Relaxed structures from a DFT study of Cl at the coincidence interface of Ir(111) with Ti-terminated TiN(111)

They can include metastable forms and reference structures, such as a clean host or a free molecule. Learned potentials proposed many of the starting structures, and made any amorphous part.

A periodic cell (ClIr95N39Ti52), relaxed in r2SCAN with the first 42 atoms held:
187
Lattice="10.8748 0 0 -5.4374 9.4178 0 5.4374 -3.1393 22.7769" pbc="T T T"
N 8.325 -2.415 18.509
N 11.258 -1.698 18.538
N 14.237 -1.001 18.509
N 6.295 -0.256 18.518
N 9.211 0.513 18.538
N 12.149 1.181 18.538
N 10.056 3.412 18.509
N 2.066 4.091 18.518
N 7.945 5.579 18.518
N -0.002 6.277 18.484
N 4.222 1.892 18.575
N 7.121 2.71 18.575
N 4.963 4.812 18.575
Ti 12.946 -2.128 19.702
Ti 5.066 -1.48 19.694
Ti 7.995 -0.733 19.702
Ti 10.873 -0.001 19.678
Ti 2.955 0.66 19.691
Ti 5.984 1.402 19.691
Ti 8.822 2.229 19.691
Ti 11.678 2.857 19.702
Ti 3.658 3.531 19.691
Ti 6.664 4.481 19.691
Ti 9.62 5.127 19.694
Ti 1.621 5.767 19.694
Ti 4.53 6.526 19.691
Ir 9.544 -0.803 21.832
Ir 12.232 -0.751 21.832
Ir 10.843 1.551 21.832
Ir -0.002 6.277 21.841
Ir 4.015 -0.765 21.875
Ir 6.721 -0.771 21.879
Ir 8.104 1.493 21.891
Ir 2.676 1.65 21.891
Ir 9.526 3.86 21.875
Ir 1.407 3.979 21.879
Ir 8.178 6.206 21.879
Ir 2.766 6.319 21.875
Ir 5.526 6.272 21.891
Ir 5.365 1.597 22.014
Ir 6.806 3.848 22.014
Ir 4.136 3.97 22.014
Ir -0.027 1.569 1.38
Ir 2.697 1.579 1.365
Ir 5.454 1.58 1.365
Ir 8.156 1.566 1.365
Ir -1.41 3.933 1.403
Ir 1.315 3.906 1.399
Ir 4.06 3.91 1.366
Ir 6.777 3.954 1.364
Ir -2.73 6.333 1.399
Ir -0.007 6.287 1.442
Ir 2.735 6.251 1.404
Ir 5.439 6.301 1.367
Ir 1.393 8.621 1.398
Ir 4.092 8.63 1.378
Ir -4.084 8.666 1.382
Ir -1.347 8.68 1.402
Ir 1.344 0.806 3.595
Ir 4.079 0.813 3.595
Ir 6.793 0.8 3.591
Ir 9.501 0.794 3.583
Ir -0.028 3.149 3.596
Ir 2.709 3.156 3.596
Ir 5.429 3.157 3.587
Ir 8.13 3.151 3.597
Ir -1.382 5.513 3.61
Ir 1.353 5.498 3.606
Ir 4.079 5.499 3.592
Ir 6.785 5.512 3.595
Ir -2.728 7.881 3.599
Ir -0.002 7.871 3.604
Ir 2.724 7.853 3.598
Ir 5.434 7.862 3.588
Ir 2.715 0.028 5.805
Ir 5.444 0.032 5.802
Ir 8.162 0.028 5.808
Ir 10.874 0.028 5.803
Ir 1.349 2.365 5.804
Ir 4.071 2.365 5.811
Ir 6.789 2.386 5.816
Ir 9.501 2.381 5.809
Ir -0.021 4.725 5.802
Ir 2.705 4.707 5.811
Ir 5.415 4.732 5.818
Ir 8.127 4.744 5.813
Ir -1.376 7.097 5.805
Ir 1.356 7.084 5.802
Ir 4.059 7.084 5.814
Ir 6.769 7.098 5.813
Ir 6.824 -0.75 7.999
Ir 9.513 -0.759 8.003
Ir 4.104 -0.728 8.003
Ir 12.234 -0.732 8.031
Ir 2.723 1.597 8.038
Ir 5.448 1.606 8.028
Ir 8.133 1.598 8.04
Ir 10.838 1.598 8.028
Ir 1.328 3.916 7.997
Ir 4.062 3.928 8.02
Ir 6.76 3.972 8.028
Ir 9.457 3.979 8.009
Ir -0.007 6.322 7.984
Ir 2.685 6.267 8.006
Ir 5.391 6.304 8.045
Ir 8.106 6.34 8.005
Ir 1.196 5.419 10.196
Ir -1.411 5.624 10.183
Ir 0.079 7.857 10.157
Ir 4.153 0.795 10.308
Ir 6.854 0.821 10.288
Ir 9.512 0.868 10.307
Ir 2.639 3.11 10.311
Ir -0.109 3.164 10.3
Ir 8.107 3.249 10.313
Ir 3.952 5.356 10.293
Ir 6.742 5.589 10.328
Ir -2.667 7.963 10.296
Ir 5.535 7.974 10.324
Ir 1.326 0.85 10.356
Ir 5.422 3.165 10.359
Cl 3.301 7.5 10.793
Ti 4.902 -1.438 12.489
Ti 7.83 -0.629 12.473
Ti 10.872 -0.004 12.519
Ti 2.88 0.712 12.487
Ti 5.789 1.46 12.495
Ti 8.791 2.114 12.478
Ti 0.909 2.864 12.501
Ti 3.816 3.623 12.506
Ti 6.698 4.268 12.499
Ti 9.652 4.922 12.487
Ti 1.742 5.807 12.525
Ti 4.698 6.489 12.548
Ti 7.501 7.172 12.494
N 9.596 -1.204 13.632
N 12.537 -0.53 13.647
N 10.48 1.687 13.65
N 0.471 4.577 13.625
N -1.682 6.69 13.618
N 1.219 7.483 13.604
N 4.571 0.228 13.663
N 7.508 0.988 13.671
N 2.549 2.395 13.681
N 5.442 3.121 13.708
N 8.372 3.823 13.671
N 3.377 5.31 13.672
N 6.289 5.984 13.701
Ti 6.269 -0.26 14.825
Ti 7.944 5.529 14.846
Ti 0.002 6.265 14.816
Ti 2.933 7.016 14.848
Ti 11.288 -1.707 14.879
Ti 3.333 -0.989 14.858
Ti 9.204 0.477 14.863
Ti 12.144 1.186 14.869
Ti 4.19 1.906 14.868
Ti 7.117 2.644 14.862
Ti 10.057 3.36 14.855
Ti 2.115 4.093 14.856
Ti 5.018 4.808 14.869
N 12.96 -2.194 16.092
N 5.016 -1.463 16.075
N 7.939 -0.722 16.08
N 10.871 -0.009 16.092
N 2.934 0.7 16.102
N 5.86 1.438 16.11
N 8.793 2.173 16.097
N 11.728 2.888 16.089
N 3.769 3.605 16.117
N 6.69 4.332 16.116
N 9.627 5.06 16.077
N 1.673 5.792 16.075
N 4.586 6.513 16.1
Ti 6.685 -1.933 17.325
Ti 9.606 -1.204 17.321
Ti 12.545 -0.503 17.316
Ti 4.613 0.226 17.342
Ti 7.541 0.97 17.327
Ti 10.467 1.689 17.316
Ti 2.51 2.389 17.332
Ti 8.368 3.871 17.344
Ti 0.426 4.583 17.329
Ti 3.333 5.304 17.343
Ti 6.258 6.039 17.335
Ti 9.198 6.746 17.328
Ti 5.436 3.136 17.382

A periodic cell (ClIr95N39Ti52), relaxed in r2SCAN with the first 42 atoms held:
187
Lattice="10.8748 0 0 -5.4374 9.4178 0 5.4374 -3.1393 22.7769" pbc="T T T"
N 8.325 -2.415 18.509
N 11.258 -1.698 18.538
N 14.237 -1.001 18.509
N 6.295 -0.256 18.518
N 9.211 0.513 18.538
N 12.149 1.181 18.538
N 10.056 3.412 18.509
N 2.066 4.091 18.518
N 7.945 5.579 18.518
N -0.002 6.277 18.484
N 4.222 1.892 18.575
N 7.121 2.71 18.575
N 4.963 4.812 18.575
Ti 12.946 -2.128 19.702
Ti 5.066 -1.48 19.694
Ti 7.995 -0.733 19.702
Ti 10.873 -0.001 19.678
Ti 2.955 0.66 19.691
Ti 5.984 1.402 19.691
Ti 8.822 2.229 19.691
Ti 11.678 2.857 19.702
Ti 3.658 3.531 19.691
Ti 6.664 4.481 19.691
Ti 9.62 5.127 19.694
Ti 1.621 5.767 19.694
Ti 4.53 6.526 19.691
Ir 9.544 -0.803 21.832
Ir 12.232 -0.751 21.832
Ir 10.843 1.551 21.832
Ir -0.002 6.277 21.841
Ir 4.015 -0.765 21.875
Ir 6.721 -0.771 21.879
Ir 8.104 1.493 21.891
Ir 2.676 1.65 21.891
Ir 9.526 3.86 21.875
Ir 1.407 3.979 21.879
Ir 8.178 6.206 21.879
Ir 2.766 6.319 21.875
Ir 5.526 6.272 21.891
Ir 5.365 1.597 22.014
Ir 6.806 3.848 22.014
Ir 4.136 3.97 22.014
Ir -0.032 1.563 1.379
Ir 2.693 1.572 1.367
Ir 5.452 1.574 1.364
Ir 8.154 1.561 1.363
Ir -1.413 3.928 1.403
Ir 1.311 3.902 1.398
Ir 4.059 3.906 1.364
Ir 6.774 3.947 1.362
Ir 2.731 6.244 1.406
Ir -2.733 6.327 1.4
Ir -0.009 6.281 1.44
Ir 5.436 6.295 1.367
Ir 1.391 8.616 1.398
Ir 4.089 8.624 1.379
Ir -4.089 8.662 1.38
Ir -1.351 8.673 1.405
Ir 1.338 0.805 3.593
Ir 4.069 0.809 3.591
Ir 6.787 0.791 3.591
Ir 9.493 0.789 3.587
Ir -0.033 3.143 3.595
Ir 2.702 3.146 3.59
Ir 5.423 3.146 3.59
Ir 8.126 3.143 3.597
Ir -1.384 5.503 3.606
Ir 1.349 5.488 3.612
Ir 4.073 5.486 3.595
Ir 6.781 5.5 3.588
Ir 2.717 7.843 3.593
Ir 5.422 7.848 3.588
Ir -2.729 7.872 3.603
Ir -0.006 7.863 3.602
Ir 2.7 0.012 5.797
Ir 5.439 0.019 5.804
Ir 8.154 0.015 5.807
Ir 10.854 0.005 5.798
Ir 1.337 2.348 5.811
Ir 4.066 2.359 5.816
Ir 6.786 2.372 5.814
Ir 9.496 2.37 5.813
Ir -0.021 4.714 5.812
Ir 2.696 4.699 5.818
Ir 5.409 4.717 5.817
Ir 8.123 4.731 5.811
Ir -1.389 7.089 5.794
Ir 1.349 7.068 5.804
Ir 4.057 7.067 5.809
Ir 6.755 7.085 5.793
Ir 6.83 -0.788 8.002
Ir 9.505 -0.801 8.035
Ir 12.215 -0.754 8.026
Ir 4.086 -0.744 7.989
Ir 2.715 1.574 8.015
Ir 5.445 1.598 8.015
Ir 8.133 1.602 8.039
Ir 10.835 1.567 8.012
Ir 1.331 3.909 8.015
Ir 4.042 3.923 8.046
Ir 6.76 3.95 8.026
Ir 9.475 3.971 8.034
Ir 2.682 6.243 8.02
Ir -0.033 6.308 7.972
Ir 5.392 6.276 8.038
Ir 8.092 6.329 7.978
Ir 0.028 7.928 10.15
Ir -0.073 3.002 10.239
Ir -1.515 5.697 10.166
Ir 4.134 0.791 10.297
Ir 6.848 0.78 10.299
Ir 2.716 3.054 10.279
Ir 5.427 3.165 10.349
Ir 8.116 3.234 10.326
Ir 3.976 5.45 10.301
Ir 6.725 5.564 10.304
Ir 2.713 7.789 10.255
Ir 5.43 7.872 10.34
Ir -2.708 7.987 10.287
Ir 9.486 0.74 10.351
Ir 1.308 0.796 10.364
Cl 0.595 5.133 10.766
Ti 4.928 -1.436 12.514
Ti 7.934 -0.673 12.489
Ti 10.886 -0.01 12.512
Ti 2.885 0.712 12.484
Ti 5.811 1.474 12.489
Ti 8.806 2.125 12.486
Ti 0.931 2.865 12.525
Ti 3.81 3.655 12.484
Ti 6.701 4.285 12.497
Ti 9.64 4.945 12.544
Ti 1.849 5.91 12.48
Ti 4.648 6.553 12.474
Ti 7.509 7.164 12.484
N 9.61 -1.187 13.645
N 12.546 -0.532 13.646
N 10.493 1.688 13.65
N -1.675 6.698 13.629
N 1.237 7.511 13.617
N 4.588 0.239 13.66
N 7.515 0.993 13.67
N 2.557 2.402 13.678
N 5.44 3.136 13.696
N 8.371 3.828 13.68
N 0.474 4.576 13.652
N 3.378 5.325 13.673
N 6.263 6 13.678
Ti 6.274 -0.242 14.842
Ti 7.949 5.535 14.849
Ti 0.021 6.259 14.815
Ti 11.286 -1.707 14.868
Ti 3.34 -0.992 14.853
Ti 9.21 0.493 14.866
Ti 12.148 1.186 14.873
Ti 4.191 1.918 14.856
Ti 7.117 2.661 14.86
Ti 10.051 3.355 14.871
Ti 2.105 4.101 14.852
Ti 5.016 4.823 14.863
Ti 2.935 7.023 14.857
N 12.96 -2.191 16.09
N 5.022 -1.46 16.075
N 7.944 -0.714 16.088
N 10.877 -0.007 16.094
N 2.94 0.702 16.099
N 5.86 1.446 16.109
N 8.792 2.178 16.103
N 11.732 2.89 16.089
N 3.77 3.612 16.111
N 6.687 4.343 16.113
N 9.629 5.065 16.078
N 1.679 5.796 16.077
N 4.59 6.516 16.1
Ti 6.685 -1.928 17.329
Ti 9.61 -1.202 17.317
Ti 12.548 -0.503 17.318
Ti 4.612 0.23 17.343
Ti 7.546 0.976 17.33
Ti 10.474 1.692 17.319
Ti 2.515 2.392 17.335
Ti 8.365 3.874 17.345
Ti 0.427 4.585 17.331
Ti 3.334 5.305 17.341
Ti 6.257 6.041 17.333
Ti 9.198 6.749 17.33
Ti 5.436 3.136 17.377

A periodic cell (ClIr95N39Ti52), relaxed in r2SCAN with the first 42 atoms held:
187
Lattice="10.8748 0 0 -5.4374 9.4178 0 5.4374 -3.1393 22.7769" pbc="T T T"
N 8.325 -2.415 18.509
N 11.258 -1.698 18.538
N 14.237 -1.001 18.509
N 6.295 -0.256 18.518
N 9.211 0.513 18.538
N 12.149 1.181 18.538
N 10.056 3.412 18.509
N 2.066 4.091 18.518
N 7.945 5.579 18.518
N -0.002 6.277 18.484
N 4.222 1.892 18.575
N 7.121 2.71 18.575
N 4.963 4.812 18.575
Ti 12.946 -2.128 19.702
Ti 5.066 -1.48 19.694
Ti 7.995 -0.733 19.702
Ti 10.873 -0.001 19.678
Ti 2.955 0.66 19.691
Ti 5.984 1.402 19.691
Ti 8.822 2.229 19.691
Ti 11.678 2.857 19.702
Ti 3.658 3.531 19.691
Ti 6.664 4.481 19.691
Ti 9.62 5.127 19.694
Ti 1.621 5.767 19.694
Ti 4.53 6.526 19.691
Ir 9.544 -0.803 21.832
Ir 12.232 -0.751 21.832
Ir 10.843 1.551 21.832
Ir -0.002 6.277 21.841
Ir 4.015 -0.765 21.875
Ir 6.721 -0.771 21.879
Ir 8.104 1.493 21.891
Ir 2.676 1.65 21.891
Ir 9.526 3.86 21.875
Ir 1.407 3.979 21.879
Ir 8.178 6.206 21.879
Ir 2.766 6.319 21.875
Ir 5.526 6.272 21.891
Ir 5.365 1.597 22.014
Ir 6.806 3.848 22.014
Ir 4.136 3.97 22.014
Ir -0.018 1.557 1.376
Ir 2.707 1.569 1.364
Ir 5.466 1.57 1.363
Ir 8.168 1.554 1.364
Ir -1.4 3.921 1.403
Ir 1.325 3.896 1.397
Ir 4.071 3.9 1.365
Ir 6.787 3.943 1.363
Ir 2.745 6.24 1.403
Ir -2.72 6.322 1.4
Ir 0.003 6.277 1.441
Ir 5.449 6.29 1.367
Ir 1.405 8.611 1.397
Ir 4.102 8.619 1.376
Ir -4.073 8.656 1.379
Ir -1.335 8.668 1.405
Ir 1.362 0.792 3.583
Ir 4.091 0.8 3.591
Ir 6.809 0.781 3.593
Ir 9.519 0.774 3.588
Ir -0.01 3.128 3.593
Ir 2.725 3.135 3.595
Ir 5.445 3.136 3.587
Ir 8.148 3.13 3.591
Ir -1.36 5.492 3.609
Ir 1.374 5.479 3.601
Ir 4.096 5.48 3.592
Ir 6.8 5.491 3.595
Ir 2.745 7.835 3.596
Ir 5.452 7.848 3.586
Ir -2.709 7.872 3.602
Ir 0.019 7.856 3.603
Ir 2.732 -0.005 5.802
Ir 5.47 0.007 5.807
Ir 8.186 0.003 5.81
Ir 10.887 -0.001 5.817
Ir 1.369 2.338 5.81
Ir 4.095 2.347 5.819
Ir 6.811 2.36 5.815
Ir 9.526 2.353 5.809
Ir 0 4.701 5.787
Ir 2.73 4.685 5.814
Ir 5.443 4.709 5.809
Ir 8.15 4.717 5.8
Ir -1.353 7.072 5.786
Ir 1.386 7.058 5.794
Ir 4.091 7.057 5.815
Ir 6.797 7.07 5.802
Ir 0.012 6.277 7.941
Ir 4.133 -0.769 7.993
Ir 6.859 -0.783 7.997
Ir 9.544 -0.802 8.04
Ir 12.263 -0.771 8.029
Ir 2.75 1.559 7.998
Ir 5.46 1.585 8.038
Ir 8.169 1.579 8.03
Ir 1.348 3.896 8.005
Ir 4.096 3.892 8.036
Ir 6.79 3.935 8.02
Ir 9.491 3.946 7.994
Ir 2.745 6.21 8.021
Ir 5.447 6.259 8.032
Ir 8.151 6.31 7.998
Ir 10.885 1.588 8.06
Ir 1.312 5.486 10.145
Ir -1.343 5.562 10.161
Ir 0.094 7.806 10.171
Ir 1.357 0.721 10.321
Ir 4.258 0.685 10.308
Ir 6.902 0.769 10.314
Ir 5.509 3.123 10.324
Ir -0.166 3.17 10.322
Ir 8.143 3.22 10.307
Ir 4.069 5.449 10.277
Ir 6.805 5.551 10.306
Ir 2.782 7.752 10.3
Ir -2.638 7.902 10.299
Ir 5.49 7.862 10.349
Ir 9.533 0.734 10.355
Cl 2.45 2.796 10.829
Ti 4.883 -1.412 12.499
Ti 7.908 -0.666 12.494
Ti 10.857 -0.017 12.519
Ti 2.887 0.708 12.499
Ti 5.795 1.474 12.491
Ti 8.783 2.121 12.486
Ti 3.836 3.673 12.49
Ti 6.679 4.293 12.494
Ti 9.617 4.94 12.503
Ti 1.756 5.877 12.498
Ti 4.623 6.544 12.488
Ti 7.478 7.188 12.5
Ti 0.823 2.899 12.555
N 9.587 -1.188 13.649
N 0.445 4.612 13.627
N -1.696 6.707 13.615
N 1.206 7.521 13.614
N 12.528 -0.516 13.652
N 4.57 0.25 13.677
N 7.497 0.994 13.681
N 10.463 1.688 13.665
N 2.53 2.408 13.687
N 5.418 3.14 13.696
N 8.347 3.833 13.674
N 3.359 5.329 13.667
N 6.246 6.005 13.679
Ti 6.255 -0.233 14.844
Ti 2.097 4.107 14.844
Ti -0.011 6.276 14.815
Ti 11.271 -1.698 14.872
Ti 3.322 -0.982 14.857
Ti 9.19 0.496 14.871
Ti 12.131 1.189 14.881
Ti 4.176 1.924 14.868
Ti 7.097 2.666 14.859
Ti 10.033 3.375 14.869
Ti 5.003 4.831 14.866
Ti 7.932 5.539 14.851
Ti 2.919 7.018 14.854
N 12.95 -2.188 16.09
N 5.009 -1.455 16.078
N 7.932 -0.715 16.089
N 10.866 -0.003 16.096
N 2.927 0.71 16.101
N 5.85 1.452 16.113
N 8.779 2.183 16.102
N 11.718 2.896 16.09
N 3.759 3.617 16.109
N 6.678 4.345 16.114
N 9.615 5.07 16.08
N 1.665 5.798 16.075
N 4.578 6.519 16.1
Ti 6.682 -1.927 17.328
Ti 9.604 -1.199 17.317
Ti 12.543 -0.501 17.318
Ti 4.607 0.23 17.343
Ti 7.537 0.977 17.333
Ti 10.466 1.694 17.321
Ti 2.505 2.397 17.334
Ti 8.36 3.876 17.344
Ti 0.422 4.588 17.329
Ti 3.329 5.307 17.343
Ti 6.254 6.042 17.333
Ti 9.195 6.75 17.33
Ti 5.433 3.138 17.379

A periodic cell (ClIr95N39Ti52), relaxed in r2SCAN with the first 42 atoms held:
187
Lattice="10.8748 0 0 -5.4374 9.4178 0 5.4374 -3.1393 22.7769" pbc="T T T"
N 8.325 -2.415 18.509
N 11.258 -1.698 18.538
N 14.237 -1.001 18.509
N 6.295 -0.256 18.518
N 9.211 0.513 18.538
N 12.149 1.181 18.538
N 10.056 3.412 18.509
N 2.066 4.091 18.518
N 7.945 5.579 18.518
N -0.002 6.277 18.484
N 4.222 1.892 18.575
N 7.121 2.71 18.575
N 4.963 4.812 18.575
Ti 12.946 -2.128 19.702
Ti 5.066 -1.48 19.694
Ti 7.995 -0.733 19.702
Ti 10.873 -0.001 19.678
Ti 2.955 0.66 19.691
Ti 5.984 1.402 19.691
Ti 8.822 2.229 19.691
Ti 11.678 2.857 19.702
Ti 3.658 3.531 19.691
Ti 6.664 4.481 19.691
Ti 9.62 5.127 19.694
Ti 1.621 5.767 19.694
Ti 4.53 6.526 19.691
Ir 9.544 -0.803 21.832
Ir 12.232 -0.751 21.832
Ir 10.843 1.551 21.832
Ir -0.002 6.277 21.841
Ir 4.015 -0.765 21.875
Ir 6.721 -0.771 21.879
Ir 8.104 1.493 21.891
Ir 2.676 1.65 21.891
Ir 9.526 3.86 21.875
Ir 1.407 3.979 21.879
Ir 8.178 6.206 21.879
Ir 2.766 6.319 21.875
Ir 5.526 6.272 21.891
Ir 5.365 1.597 22.014
Ir 6.806 3.848 22.014
Ir 4.136 3.97 22.014
Ir -0.03 1.576 1.379
Ir 2.697 1.585 1.363
Ir 5.455 1.586 1.364
Ir 8.157 1.573 1.368
Ir -1.412 3.94 1.405
Ir 1.314 3.914 1.4
Ir 4.061 3.918 1.364
Ir 6.777 3.96 1.366
Ir -2.729 6.34 1.397
Ir -0.007 6.292 1.44
Ir 2.736 6.258 1.405
Ir 5.439 6.307 1.367
Ir 1.394 8.627 1.397
Ir 4.092 8.637 1.379
Ir -4.085 8.674 1.376
Ir -1.345 8.685 1.4
Ir 1.344 0.818 3.582
Ir 4.071 0.825 3.594
Ir 6.789 0.811 3.589
Ir 9.5 0.804 3.588
Ir -0.027 3.16 3.603
Ir 2.708 3.162 3.59
Ir 5.426 3.164 3.587
Ir 8.127 3.163 3.601
Ir -1.381 5.532 3.607
Ir 1.356 5.509 3.605
Ir 4.08 5.508 3.596
Ir 6.783 5.524 3.592
Ir -2.729 7.898 3.591
Ir -0.002 7.886 3.602
Ir 2.727 7.862 3.597
Ir 5.436 7.874 3.589
Ir 2.706 0.043 5.815
Ir 5.441 0.045 5.811
Ir 8.16 0.041 5.808
Ir 10.861 0.037 5.814
Ir 1.332 2.382 5.796
Ir 4.069 2.376 5.816
Ir 6.794 2.399 5.813
Ir 9.498 2.395 5.805
Ir -0.026 4.744 5.792
Ir 2.706 4.723 5.806
Ir 5.419 4.741 5.817
Ir 8.132 4.761 5.805
Ir -1.38 7.116 5.793
Ir 1.358 7.099 5.795
Ir 4.069 7.095 5.811
Ir 6.773 7.113 5.811
Ir 9.516 -0.766 8.035
Ir 4.097 -0.71 8.01
Ir 6.81 -0.728 8.007
Ir 2.692 1.619 8.013
Ir 5.451 1.614 8.013
Ir 8.141 1.632 8.032
Ir 10.836 1.614 8.036
Ir 1.312 3.948 7.987
Ir 4.065 3.924 8.027
Ir 6.776 3.981 8.013
Ir 9.466 3.999 8.013
Ir -0.028 6.337 7.96
Ir 2.711 6.275 7.998
Ir 5.414 6.304 8.038
Ir 8.123 6.364 8.002
Ir 12.244 -0.715 8.053
Ir 1.273 5.522 10.164
Ir -1.388 5.668 10.194
Ir 0.071 7.89 10.173
Ir 2.741 -1.402 10.285
Ir 1.235 0.84 10.345
Ir 6.92 0.781 10.297
Ir -0.105 3.202 10.303
Ir 2.544 3.193 10.262
Ir 5.548 3.245 10.316
Ir 8.149 3.281 10.314
Ir 4.008 5.486 10.296
Ir 6.776 5.618 10.323
Ir 2.734 7.809 10.277
Ir 9.505 0.796 10.361
Ir 5.453 7.904 10.357
Cl 4.126 1.473 10.822
Ti 4.922 -1.509 12.505
Ti 7.925 -0.687 12.498
Ti 10.873 -0.028 12.516
Ti 5.889 1.462 12.523
Ti 8.805 2.12 12.484
Ti 0.892 2.846 12.514
Ti 3.811 3.65 12.501
Ti 6.716 4.278 12.511
Ti 9.656 4.908 12.491
Ti 1.783 5.833 12.497
Ti 4.647 6.534 12.483
Ti 7.508 7.151 12.486
Ti 2.825 0.631 12.551
N 4.598 0.213 13.614
N 0.479 4.57 13.617
N 9.185 6.67 13.633
N 1.237 7.486 13.616
N 9.596 -1.209 13.651
N 12.518 -0.562 13.663
N 7.531 0.974 13.689
N 10.481 1.672 13.661
N 2.557 2.384 13.66
N 5.438 3.121 13.694
N 8.374 3.821 13.682
N 3.38 5.301 13.671
N 6.26 5.988 13.683
Ti 6.263 -0.263 14.844
Ti 0.007 6.245 14.815
Ti 11.287 -1.71 14.87
Ti 3.34 -1.005 14.864
Ti 9.198 0.483 14.87
Ti 12.144 1.179 14.877
Ti 4.193 1.897 14.858
Ti 7.115 2.651 14.869
Ti 10.055 3.357 14.863
Ti 2.108 4.077 14.85
Ti 5.017 4.806 14.861
Ti 7.95 5.526 14.852
Ti 2.932 6.993 14.853
N 12.959 -2.201 16.094
N 5.019 -1.469 16.075
N 7.942 -0.728 16.087
N 10.872 -0.015 16.098
N 2.938 0.694 16.097
N 5.86 1.437 16.108
N 8.792 2.173 16.103
N 11.729 2.883 16.091
N 3.77 3.599 16.109
N 6.688 4.334 16.115
N 9.627 5.056 16.081
N 1.675 5.781 16.076
N 4.587 6.505 16.102
Ti 6.687 -1.931 17.323
Ti 9.606 -1.207 17.322
Ti 12.548 -0.507 17.319
Ti 4.612 0.226 17.342
Ti 7.542 0.97 17.332
Ti 10.472 1.688 17.318
Ti 2.511 2.387 17.332
Ti 8.367 3.87 17.345
Ti 0.427 4.582 17.329
Ti 3.333 5.3 17.342
Ti 6.254 6.036 17.335
Ti 9.2 6.746 17.326
Ti 5.436 3.133 17.378
